Relaxed structures from a DFT study of these cases:
- HfCl4 adsorbed on a full inhibitor layer of acetylacetone (enol) (bound by Hacac + OH* → C5H7O2* + H2O; 3.6 per nm²), less one molecule per cell, on amorphous Al2O3 with 7.2 OH per nm²
- the reaction [C5H7O2]* + HfCl4 → Cl* + [C5H7O2]HfCl3* at a full inhibitor layer of acetylacetone (enol) (bound by Hacac + OH* → C5H7O2* + H2O; 3.6 per nm²), less one molecule per cell, on amorphous Al2O3 with 7.2 OH per nm²
- the reaction O-H* + HfCl4 → O-HfCl3* + HCl at a full inhibitor layer of acetylacetone (enol) (bound by Hacac + OH* → C5H7O2* + H2O; 3.6 per nm²) on amorphous Al2O3 with 7.2 OH per nm²
- the reaction O-H* + HfCl4 → O-HfCl3* + HCl at a full inhibitor layer of acetylacetone (enol) (bound by Hacac + OH* → C5H7O2* + H2O; 3.6 per nm²), less one molecule per cell, on amorphous Al2O3 with 7.2 OH per nm²
- the reaction [C5H7O2]* + HfCl4 → Cl* + [C5H7O2]HfCl3* at a full inhibitor layer of acetylacetone (enol) (bound by Hacac + OH* → C5H7O2* + H2O; 3.6 per nm²) on amorphous Al2O3 with 7.2 OH per nm²
- HfCl4 adsorbed on a full inhibitor layer of acetylacetone (enol) (bound by Hacac + OH* → C5H7O2* + H2O; 3.6 per nm²) on amorphous Al2O3 with 7.2 OH per nm²

They can include metastable forms and reference structures, such as a clean host or a free molecule. Learned potentials proposed many of the starting structures, and made any amorphous part.

A slab (Al36C20Cl4H38HfO65), relaxed in r2SCAN+rVV10 with the first 52 atoms held:
164
Lattice="10.3634 0 0 -0.0736 10.699 0 0 0 32.5" pbc="T T F"
H 0.559 4.656 6
H 9.607 0.713 6.199
H 5.632 10.403 6.731
O 0.467 5.129 6.829
O 9.748 10.666 6.761
H 9.216 6.821 7.071
O 5.081 10.394 7.52
H 5.85 3.325 7.611
H 1.074 0.032 7.696
O 8.667 6.339 7.703
O 9.895 2.857 7.856
O 7.309 9.059 7.923
O 7.394 1.112 8.008
O 5.21 2.731 8.013
O 2.407 3.369 8.13
Al 9.449 4.684 8.081
Al 1.776 5.05 8.104
O 2.843 6.349 8.106
Al 8.641 10.293 8.097
O 1.708 0.529 8.281
Al 1.059 2.227 8.485
Al 5.694 1.061 8.626
O 7.882 4.029 8.639
O 9.609 8.793 8.656
Al 8.473 2.212 8.85
Al 5.698 9.097 8.78
Al 8.071 7.672 8.858
O 3.776 9.044 9.201
Al 3.864 3.176 9.336
O 0.419 4.942 9.326
O 9.387 0.712 9.424
Al 3.141 7.388 9.432
O 4.031 1.361 9.509
O 6.329 7.542 9.528
Al 2.936 10.63 9.5
O 5.972 10.427 9.972
Al 6.879 4.149 10.114
O 0.801 2.328 10.245
O 5.134 4.168 10.174
Al 10.305 8.272 10.16
O 1.593 7.613 10.329
O 9.011 7.104 10.36
O 7.605 2.534 10.503
O 2.728 4.054 10.619
Al 0.226 0.58 10.739
O 4.096 6.629 10.674
Al 0.954 4.024 10.781
O 1.936 10.629 10.955
O 7.274 5.504 11.122
Al 5.875 6.843 11.183
O 9.971 9.604 11.252
Al 4.009 4.947 11.604
Al 5.906 10.111 11.645
Al 8.879 5.947 11.729
O 10.035 4.59 11.925
Al 8.035 1.829 12.086
Al 2.005 7.282 12.07
O 9.723 1.277 12.203
O 6.437 8.44 12.202
O 2.48 5.658 12.538
O 6.856 0.606 12.565
O 5.23 5.976 12.603
O 4.414 10.477 12.551
O 4.562 3.52 12.707
O 0.291 7.431 12.665
Al 2.552 10.415 12.687
Al 10.095 9.127 12.898
O 2.737 8.563 13.058
O 7.725 3.175 13.167
O 2.387 1.368 13.395
O 8.638 5.94 13.604
O 0.835 10.249 13.579
Al 6.062 3.301 13.72
Al 0.307 1.227 13.759
Al 3.559 2.565 13.814
Al 9.587 4.319 13.807
Al 7.127 8.443 13.894
Al 5.457 0.222 14.026
O 0.408 2.99 13.987
O 8.891 8.558 14.047
Al 2.297 5.331 14.258
Al 5.181 6.11 14.3
Al 10.024 7.013 14.434
O 5.13 1.884 14.479
H 1.234 3.256 14.476
O 0.599 5.513 14.577
O 6.735 9.964 14.731
O 2.771 3.774 14.777
O 6.037 4.656 14.83
O 3.526 6.585 14.804
O 6.526 7.11 14.842
Al 2.934 8.296 14.893
O 9.286 1.099 14.95
O 4.023 9.806 15.041
O 1.098 8.113 15.21
O 8.703 4.103 15.43
Al 7.555 5.546 15.371
H 0.67 8.918 15.568
Al 8.076 10.595 15.785
H 4.232 9.875 15.985
O 9.022 6.679 16.093
Al 9.005 2.524 16.182
O 7.505 1.475 16.425
O 9.656 9.837 16.485
O 0.438 2.382 16.641
H 2.951 3.108 16.755
H 2.88 5.65 16.829
O 3.288 8.308 16.941
O 6.756 5.578 17.074
H 1.006 7.355 17.125
H 6.935 1.577 17.194
H 4.572 5.815 17.208
H 1.604 10.408 17.199
H 0.87 5.616 17.259
C 9.407 6.543 17.345
O 7.208 9.672 17.259
H 2.827 1.545 17.528
C 2.561 2.6 17.642
C 3.564 5.997 17.592
C 0.483 6.564 17.648
C 1.082 2.751 17.693
C 9.951 9.994 17.736
C 3.398 7.464 17.88
O 8.647 3.006 18.005
C 1.027 10.119 18.075
C 7.228 5.838 18.217
C 8.541 6.285 18.385
H 1.414 9.172 18.45
C 7.671 9.635 18.441
H 3.035 3.014 18.53
H 3.437 5.397 18.49
H 0.665 6.596 18.72
C 8.998 9.981 18.74
H 1.23 0.15 18.873
C 0.466 3.203 18.851
Cl 5.577 1.707 18.957
C 9.436 3.191 18.983
H 5.832 8.825 19.118
H 5.857 4.635 19.314
C 3.365 7.751 19.279
C 6.352 5.603 19.4
H 8.953 6.313 19.384
H 5.57 6.366 19.422
C 6.776 9.16 19.536
H 1.073 3.41 19.721
O 3.664 10.09 19.746
H 9.323 10.046 19.771
H 3.291 6.843 19.86
H 7.255 8.353 20.094
C 3.453 8.865 20.107
H 6.591 9.976 20.239
C 8.837 3.318 20.349
H 7.757 3.422 20.293
H 6.905 5.659 20.336
Hf 3.958 1.256 20.664
H 9.075 2.408 20.908
H 9.283 4.146 20.905
Cl 3.731 3.624 21.044
Cl 1.675 0.988 21.341
C 3.382 8.599 21.583
H 3.073 7.581 21.804
H 4.368 8.772 22.025
H 2.697 9.305 22.055
Cl 5.276 0.7 22.487

A slab (Al36C20H38O65), relaxed in r2SCAN+rVV10 with the first 52 atoms held:
159
Lattice="10.3634 0 0 -0.0736 10.699 0 0 0 30" pbc="T T F"
H 0.559 4.656 6
H 9.607 0.713 6.199
H 5.632 10.403 6.731
O 0.467 5.129 6.829
O 9.748 10.666 6.761
H 9.216 6.821 7.071
O 5.081 10.394 7.52
H 5.85 3.325 7.611
H 1.074 0.032 7.696
O 8.667 6.339 7.703
O 9.895 2.857 7.856
O 7.309 9.059 7.923
O 7.394 1.112 8.008
O 5.21 2.731 8.013
O 2.407 3.369 8.13
Al 9.449 4.684 8.081
Al 1.776 5.05 8.104
O 2.843 6.349 8.106
Al 8.641 10.293 8.097
O 1.708 0.529 8.281
Al 1.059 2.227 8.485
Al 5.694 1.061 8.626
O 7.882 4.029 8.639
O 9.609 8.793 8.656
Al 8.473 2.212 8.85
Al 5.698 9.097 8.78
Al 8.071 7.672 8.858
O 3.776 9.044 9.201
Al 3.864 3.176 9.336
O 0.419 4.942 9.326
O 9.387 0.712 9.424
Al 3.141 7.388 9.432
O 4.031 1.361 9.509
O 6.329 7.542 9.528
Al 2.936 10.63 9.5
O 5.972 10.427 9.972
Al 6.879 4.149 10.114
O 0.801 2.328 10.245
O 5.134 4.168 10.174
Al 10.305 8.272 10.16
O 1.593 7.613 10.329
O 9.011 7.104 10.36
O 7.605 2.534 10.503
O 2.728 4.054 10.619
Al 0.226 0.58 10.739
O 4.096 6.629 10.674
Al 0.954 4.024 10.781
O 1.936 10.629 10.955
O 7.274 5.504 11.122
Al 5.875 6.843 11.183
O 9.971 9.604 11.252
Al 4.009 4.947 11.604
Al 5.906 10.122 11.649
Al 8.882 5.948 11.722
O 10.027 4.577 11.923
Al 8.033 1.827 12.087
Al 2.003 7.266 12.06
O 9.723 1.275 12.222
O 6.417 8.443 12.203
O 2.475 5.644 12.534
O 4.406 10.489 12.534
O 6.871 0.596 12.578
O 5.234 5.971 12.605
O 0.278 7.416 12.629
O 4.556 3.528 12.725
Al 2.551 10.411 12.69
Al 10.098 9.119 12.892
O 2.735 8.549 13.039
O 7.729 3.163 13.19
O 2.356 1.381 13.38
O 8.623 5.935 13.589
O 0.836 10.24 13.582
Al 6.057 3.287 13.743
Al 0.328 1.224 13.765
Al 3.538 2.567 13.819
Al 9.572 4.318 13.797
Al 7.115 8.443 13.886
O 0.378 2.982 14.031
O 8.873 8.544 14.004
Al 5.389 0.197 14.059
Al 2.29 5.317 14.259
Al 5.17 6.096 14.303
Al 10.014 7.003 14.389
O 5.101 1.878 14.481
H 1.211 3.26 14.506
O 0.586 5.502 14.545
O 2.744 3.758 14.798
O 3.516 6.554 14.801
O 6.517 7.107 14.84
O 6.7 9.947 14.757
O 6.035 4.649 14.859
Al 2.916 8.293 14.872
O 3.943 9.9 14.99
O 9.355 1.089 15.055
O 1.047 8.093 15.139
O 8.702 4.146 15.443
Al 7.547 5.568 15.368
H 0.622 8.881 15.525
Al 7.995 10.664 15.784
H 3.992 10.066 15.956
O 9.04 6.692 16.062
O 7.386 1.624 16.193
Al 8.99 2.566 16.167
O 9.484 9.714 16.484
O 0.418 2.571 16.728
O 3.199 8.325 16.7
H 6.695 1.769 16.843
H 2.842 3.361 16.942
H 1.47 10.601 16.941
H 1.107 7.265 17.034
H 0.879 5.539 17.064
O 6.781 5.666 17.114
H 2.921 5.787 17.185
C 9.474 6.544 17.288
O 7.11 10.059 17.412
H 4.626 5.981 17.456
C 0.56 6.475 17.535
C 9.898 10.095 17.645
H 2.858 1.827 17.784
C 0.99 2.853 17.835
C 2.478 2.855 17.84
C 3.642 6.266 17.837
C 3.511 7.757 17.8
C 0.994 10.204 17.839
O 8.518 2.919 17.997
H 1.435 9.226 18.037
O 3.935 10.656 17.955
C 7.286 5.993 18.224
C 8.626 6.363 18.36
C 7.656 10.201 18.549
H 0.785 6.438 18.598
H 1.297 0.154 18.682
H 2.876 3.316 18.744
C 9.037 10.37 18.699
H 3.538 5.881 18.851
C 0.272 3.112 19.008
C 9.243 3.079 19.031
C 3.698 8.514 18.95
C 3.761 9.944 18.955
H 5.784 5.063 19.432
C 6.417 5.95 19.441
H 9.057 6.402 19.35
H 5.757 6.823 19.418
H 6.186 0.365 19.708
H 6.135 9.314 19.724
H 9.455 10.616 19.665
C 6.776 10.198 19.753
H 0.814 3.297 19.925
H 3.749 7.997 19.902
H 7.536 3.617 20.198
H 3.942 0.964 20.251
C 8.516 3.168 20.341
C 3.573 10.616 20.307
H 7.008 5.989 20.354
H 2.515 10.566 20.584
H 8.36 2.151 20.715
H 7.348 10.218 20.679
H 9.084 3.719 21.09
H 4.134 10.11 21.096

A slab (Al36C20Cl4H38HfO65), relaxed in r2SCAN+rVV10 with the first 52 atoms held:
164
Lattice="10.3634 0 0 -0.0736 10.699 0 0 0 32.5" pbc="T T F"
H 0.559 4.656 6
H 9.607 0.713 6.199
H 5.632 10.403 6.731
O 0.467 5.129 6.829
O 9.748 10.666 6.761
H 9.216 6.821 7.071
O 5.081 10.394 7.52
H 5.85 3.325 7.611
H 1.074 0.032 7.696
O 8.667 6.339 7.703
O 9.895 2.857 7.856
O 7.309 9.059 7.923
O 7.394 1.112 8.008
O 5.21 2.731 8.013
O 2.407 3.369 8.13
Al 9.449 4.684 8.081
Al 1.776 5.05 8.104
O 2.843 6.349 8.106
Al 8.641 10.293 8.097
O 1.708 0.529 8.281
Al 1.059 2.227 8.485
Al 5.694 1.061 8.626
O 7.882 4.029 8.639
O 9.609 8.793 8.656
Al 8.473 2.212 8.85
Al 5.698 9.097 8.78
Al 8.071 7.672 8.858
O 3.776 9.044 9.201
Al 3.864 3.176 9.336
O 0.419 4.942 9.326
O 9.387 0.712 9.424
Al 3.141 7.388 9.432
O 4.031 1.361 9.509
O 6.329 7.542 9.528
Al 2.936 10.63 9.5
O 5.972 10.427 9.972
Al 6.879 4.149 10.114
O 0.801 2.328 10.245
O 5.134 4.168 10.174
Al 10.305 8.272 10.16
O 1.593 7.613 10.329
O 9.011 7.104 10.36
O 7.605 2.534 10.503
O 2.728 4.054 10.619
Al 0.226 0.58 10.739
O 4.096 6.629 10.674
Al 0.954 4.024 10.781
O 1.936 10.629 10.955
O 7.274 5.504 11.122
Al 5.875 6.843 11.183
O 9.971 9.604 11.252
Al 4.009 4.947 11.604
Al 5.914 10.088 11.632
Al 8.887 5.944 11.727
O 10.025 4.558 11.924
Al 7.978 1.839 12.071
Al 1.992 7.266 12.07
O 9.638 1.26 12.196
O 6.456 8.437 12.192
O 6.786 0.651 12.529
O 2.486 5.646 12.538
O 4.411 10.376 12.51
O 5.236 5.97 12.614
O 0.259 7.377 12.612
O 4.59 3.546 12.746
Al 2.559 10.412 12.676
Al 10.12 9.099 12.9
O 2.625 8.573 13.094
O 7.757 3.208 13.175
O 2.583 1.304 13.393
O 8.593 5.871 13.602
O 0.734 10.327 13.632
Al 6.09 3.325 13.728
Al 10.325 1.157 13.843
Al 3.608 2.563 13.849
Al 9.528 4.257 13.794
Al 7.133 8.499 13.897
Al 5.387 0.198 13.983
O 8.883 8.495 13.973
O 0.322 2.882 14.05
Al 2.274 5.29 14.255
Al 5.163 6.137 14.31
H 1.226 3.143 14.406
Al 9.983 6.964 14.372
O 5.214 1.888 14.505
O 0.562 5.453 14.502
O 6.722 10.036 14.684
O 2.706 3.715 14.78
O 3.492 6.555 14.809
O 6.518 7.136 14.804
O 6.027 4.657 14.912
O 8.921 1.184 14.984
Al 2.874 8.271 14.964
O 4.089 9.693 15.014
O 0.992 8.079 15.148
Al 7.576 5.6 15.364
O 8.71 4.077 15.524
H 0.594 8.814 15.637
H 2.658 0.751 15.673
H 4.384 9.767 15.937
Al 7.779 0.19 15.971
O 9.026 6.663 16.003
Al 9.233 2.539 16.262
O 0.555 1.78 16.366
H 5.653 3.827 16.576
C 2.741 1.044 16.716
O 8.881 9.729 16.714
H 1.123 6.828 16.815
H 3.704 1.509 16.925
H 2.928 5.513 16.933
O 2.985 8.297 16.883
H 0.697 5.147 16.95
C 1.614 1.915 17.07
O 6.745 5.892 17.051
O 6.269 10.395 17.064
O 8.019 1.646 17.25
H 4.55 6.087 17.221
C 9.466 6.419 17.23
H 2.673 0.147 17.353
C 0.525 6.134 17.39
C 3.543 6.064 17.639
Cl 5.435 3.25 17.742
C 3.063 7.468 17.884
H 0.401 8.585 17.93
C 8.863 9.535 17.989
C 1.68 2.781 18.17
O 9.73 3.221 18.193
C 7.233 6.259 18.159
C 6.449 9.955 18.248
C 8.621 6.4 18.303
H 0.826 6.141 18.43
H 4.71 8.882 18.472
H 3.579 5.499 18.567
C 10.157 9.198 18.591
H 2.629 2.887 18.673
C 0.566 3.358 18.73
H 0.347 10.133 18.717
C 7.722 9.692 18.78
H 5.555 7.209 19.024
C 5.229 9.674 19.004
H 4.558 10.527 18.977
Hf 8.024 2.126 19.209
C 2.778 7.775 19.209
H 9.043 6.395 19.295
C 6.309 6.476 19.302
O 2.392 10.117 19.273
H 5.784 5.547 19.527
H 10.076 8.743 19.576
C 2.447 9.022 19.84
H 7.788 9.411 19.82
H 2.876 6.938 19.89
C 0.722 4.1 20.015
H 5.406 9.369 20.032
H 1.759 4.409 20.138
H 0.054 4.953 20.073
H 6.839 6.811 20.189
Cl 6.106 1.475 20.442
Cl 9.638 1.047 20.535
Cl 7.912 4.124 20.503
H 0.46 3.442 20.847
C 2.201 8.971 21.335
H 1.482 9.743 21.606
H 1.862 7.995 21.681
H 3.138 9.203 21.851

A slab (Al36C20Cl3H37HfO65), relaxed in r2SCAN+rVV10 with the first 52 atoms held:
162
Lattice="10.3634 0 0 -0.0736 10.699 0 0 0 32.5" pbc="T T F"
H 0.559 4.656 6
H 9.607 0.713 6.199
H 5.632 10.403 6.731
O 0.467 5.129 6.829
O 9.748 10.666 6.761
H 9.216 6.821 7.071
O 5.081 10.394 7.52
H 5.85 3.325 7.611
H 1.074 0.032 7.696
O 8.667 6.339 7.703
O 9.895 2.857 7.856
O 7.309 9.059 7.923
O 7.394 1.112 8.008
O 5.21 2.731 8.013
O 2.407 3.369 8.13
Al 9.449 4.684 8.081
Al 1.776 5.05 8.104
O 2.843 6.349 8.106
Al 8.641 10.293 8.097
O 1.708 0.529 8.281
Al 1.059 2.227 8.485
Al 5.694 1.061 8.626
O 7.882 4.029 8.639
O 9.609 8.793 8.656
Al 8.473 2.212 8.85
Al 5.698 9.097 8.78
Al 8.071 7.672 8.858
O 3.776 9.044 9.201
Al 3.864 3.176 9.336
O 0.419 4.942 9.326
O 9.387 0.712 9.424
Al 3.141 7.388 9.432
O 4.031 1.361 9.509
O 6.329 7.542 9.528
Al 2.936 10.63 9.5
O 5.972 10.427 9.972
Al 6.879 4.149 10.114
O 0.801 2.328 10.245
O 5.134 4.168 10.174
Al 10.305 8.272 10.16
O 1.593 7.613 10.329
O 9.011 7.104 10.36
O 7.605 2.534 10.503
O 2.728 4.054 10.619
Al 0.226 0.58 10.739
O 4.096 6.629 10.674
Al 0.954 4.024 10.781
O 1.936 10.629 10.955
O 7.274 5.504 11.122
Al 5.875 6.843 11.183
O 9.971 9.604 11.252
Al 4.009 4.947 11.604
Al 5.878 10.121 11.648
Al 8.885 5.949 11.73
O 10.025 4.541 11.939
Al 8.016 1.827 12.085
Al 1.997 7.268 12.073
O 9.723 1.305 12.196
O 6.409 8.469 12.224
O 6.826 0.624 12.548
O 2.472 5.639 12.524
O 5.231 5.963 12.599
O 0.264 7.385 12.623
O 4.378 10.488 12.557
O 4.525 3.528 12.737
Al 2.528 10.381 12.691
Al 10.082 9.082 12.893
O 2.701 8.539 13.093
O 7.715 3.163 13.192
O 2.314 1.369 13.363
O 8.595 5.901 13.584
O 0.816 10.212 13.579
Al 0.284 1.168 13.729
Al 6.037 3.312 13.734
Al 3.517 2.542 13.811
Al 9.536 4.311 13.785
Al 7.124 8.526 13.931
O 8.878 8.496 14.006
Al 5.408 0.198 14.053
Al 2.27 5.305 14.242
O 0.264 2.904 14.266
Al 5.172 6.139 14.295
Al 9.976 6.977 14.414
O 5.105 1.88 14.486
H 1.225 3.23 14.543
O 0.559 5.469 14.491
O 2.608 3.695 14.745
O 6.025 4.674 14.838
O 3.496 6.536 14.795
O 6.51 7.152 14.812
O 6.757 10.067 14.761
O 9.203 0.997 14.914
Al 2.888 8.251 14.977
O 4.042 9.753 15.036
O 1.01 8.047 15.195
Al 7.538 5.565 15.365
O 8.699 4.089 15.462
H 0.617 8.773 15.706
H 2.557 0.97 15.848
Al 9.395 2.51 15.895
Al 7.984 0.177 16.001
H 4.245 9.843 15.98
O 9.03 6.594 16.062
O 0.621 2.218 16.695
O 9.053 9.685 16.739
C 2.753 1.238 16.884
H 2.954 5.495 16.895
H 1.124 6.633 16.869
O 3.075 8.267 16.874
H 3.726 1.723 16.985
H 0.745 4.923 16.978
O 6.701 5.84 17.032
O 8.284 1.772 17.107
H 4.604 5.976 17.178
C 9.464 6.164 17.247
O 6.501 10.536 17.179
C 1.661 2.092 17.408
C 0.537 5.905 17.413
H 2.778 0.329 17.502
C 3.601 6.004 17.602
C 3.177 7.424 17.869
H 0.564 8.459 17.938
C 8.91 9.183 17.924
C 7.214 6.03 18.169
C 6.57 9.825 18.238
C 8.615 5.971 18.307
Cl 5.736 2.859 18.537
H 3.61 5.423 18.521
H 0.825 5.897 18.461
C 10.167 8.842 18.615
C 7.703 9.094 18.595
H 4.49 9.758 18.562
C 1.793 2.682 18.68
O 9.908 3.307 18.848
Hf 8.076 2.495 19.004
H 0.198 9.787 18.999
H 5.615 7.078 19.063
C 5.401 9.904 19.138
H 2.748 2.589 19.177
C 2.93 7.73 19.198
H 9.039 5.813 19.287
C 6.315 6.284 19.324
O 2.424 10.053 19.277
C 0.743 3.256 19.359
H 5.41 0.221 19.539
H 5.734 5.383 19.528
H 10.026 8.17 19.459
H 7.713 8.639 19.573
C 2.535 8.957 19.833
H 3.043 6.892 19.876
H 5.446 9.195 19.96
H 6.873 6.542 20.219
Cl 8.623 0.723 20.416
C 0.921 3.823 20.724
H 0.568 4.858 20.746
H 1.962 3.776 21.039
Cl 7.777 3.94 20.964
C 2.266 8.862 21.322
H 0.288 3.28 21.43
H 1.689 7.971 21.578
H 1.744 9.756 21.657
H 3.216 8.791 21.86

A slab (Al36C20H38O65), relaxed in r2SCAN+rVV10 with the first 52 atoms held:
159
Lattice="10.3634 0 0 -0.0736 10.699 0 0 0 30" pbc="T T F"
H 0.559 4.656 6
H 9.607 0.713 6.199
H 5.632 10.403 6.731
O 0.467 5.129 6.829
O 9.748 10.666 6.761
H 9.216 6.821 7.071
O 5.081 10.394 7.52
H 5.85 3.325 7.611
H 1.074 0.032 7.696
O 8.667 6.339 7.703
O 9.895 2.857 7.856
O 7.309 9.059 7.923
O 7.394 1.112 8.008
O 5.21 2.731 8.013
O 2.407 3.369 8.13
Al 9.449 4.684 8.081
Al 1.776 5.05 8.104
O 2.843 6.349 8.106
Al 8.641 10.293 8.097
O 1.708 0.529 8.281
Al 1.059 2.227 8.485
Al 5.694 1.061 8.626
O 7.882 4.029 8.639
O 9.609 8.793 8.656
Al 8.473 2.212 8.85
Al 5.698 9.097 8.78
Al 8.071 7.672 8.858
O 3.776 9.044 9.201
Al 3.864 3.176 9.336
O 0.419 4.942 9.326
O 9.387 0.712 9.424
Al 3.141 7.388 9.432
O 4.031 1.361 9.509
O 6.329 7.542 9.528
Al 2.936 10.63 9.5
O 5.972 10.427 9.972
Al 6.879 4.149 10.114
O 0.801 2.328 10.245
O 5.134 4.168 10.174
Al 10.305 8.272 10.16
O 1.593 7.613 10.329
O 9.011 7.104 10.36
O 7.605 2.534 10.503
O 2.728 4.054 10.619
Al 0.226 0.58 10.739
O 4.096 6.629 10.674
Al 0.954 4.024 10.781
O 1.936 10.629 10.955
O 7.274 5.504 11.122
Al 5.875 6.843 11.183
O 9.971 9.604 11.252
Al 4.009 4.947 11.604
Al 5.954 10.11 11.649
Al 8.882 5.956 11.734
O 10.028 4.585 11.926
Al 8.06 1.82 12.072
Al 1.967 7.258 12.069
O 9.755 1.267 12.232
O 6.439 8.42 12.211
O 2.471 5.649 12.548
O 4.431 10.478 12.489
O 6.965 0.544 12.566
O 5.222 5.979 12.616
O 0.229 7.42 12.636
O 4.554 3.517 12.701
Al 2.582 10.365 12.686
Al 10.044 9.118 12.88
O 2.726 8.525 13.034
O 7.733 3.144 13.174
O 2.349 1.348 13.369
O 8.622 5.943 13.608
O 0.821 10.196 13.606
Al 0.408 1.228 13.741
Al 6.058 3.262 13.717
Al 3.532 2.56 13.792
Al 9.586 4.321 13.806
Al 7.088 8.411 13.914
O 0.398 2.985 14.005
Al 5.304 0.152 14.072
O 8.851 8.61 14.069
Al 2.294 5.324 14.275
Al 5.167 6.071 14.32
O 5.088 1.852 14.432
Al 10.005 7.009 14.445
H 1.217 3.27 14.504
O 0.587 5.509 14.552
O 2.746 3.75 14.768
O 6.038 4.618 14.831
O 6.623 9.92 14.762
O 3.521 6.552 14.859
O 6.514 7.075 14.871
Al 2.91 8.283 14.905
H 0.797 9.054 14.949
O 3.848 9.909 14.906
O 9.485 1.035 15.095
O 1.035 8.118 15.128
O 8.698 4.095 15.432
Al 7.55 5.529 15.381
Al 8.089 0.015 15.555
H 3.855 10.244 15.866
O 7.365 1.59 16.033
O 9.054 6.637 16.101
Al 9.012 2.532 16.185
H 6.569 1.721 16.557
O 0.438 2.795 16.697
O 3.046 8.47 16.735
H 1.156 5.797 16.873
H 0.409 0.448 16.993
H 2.794 3.732 17.026
O 8.447 9.763 16.968
O 6.817 5.482 17.105
H 0.883 9.494 17.059
O 4.31 0.354 17.155
C 9.549 6.33 17.288
H 0.995 7.486 17.284
C 0.634 6.495 17.535
H 2.952 2.109 17.62
C 0.35 10.262 17.624
C 1.004 2.907 17.835
C 2.483 3.077 17.841
H 3.112 6.143 17.781
H 4.835 6.483 17.752
C 3.655 8.221 17.835
C 9.331 9.774 17.932
O 8.573 2.48 18.007
C 7.427 5.502 18.211
C 3.881 6.787 18.195
C 8.786 5.821 18.311
C 4.486 10.525 18.27
H 0.925 10.454 18.528
H 0.871 6.256 18.569
C 4.156 9.21 18.668
H 6.412 0.681 18.848
H 2.845 3.43 18.806
C 0.299 2.803 19.041
O 6.922 8.314 18.976
C 9.302 2.53 19.062
C 5.384 0.653 19.227
H 5.011 1.679 19.241
H 5.882 4.434 19.222
C 9.064 9.318 19.2
H 9.275 5.679 19.263
H 3.956 6.651 19.273
C 6.65 5.176 19.441
H 4.584 8.874 19.6
C 7.874 8.661 19.672
H 6.166 6.103 19.761
H 9.871 9.426 19.917
H 0.844 2.85 19.973
H 5.406 0.246 20.238
H 7.299 4.839 20.246
C 8.609 2.2 20.346
H 7.59 2.582 20.339
H 8.543 1.108 20.41
H 9.154 2.566 21.215
C 7.872 8.327 21.159
H 8.535 7.475 21.338
H 6.866 8.057 21.477
H 8.245 9.155 21.765
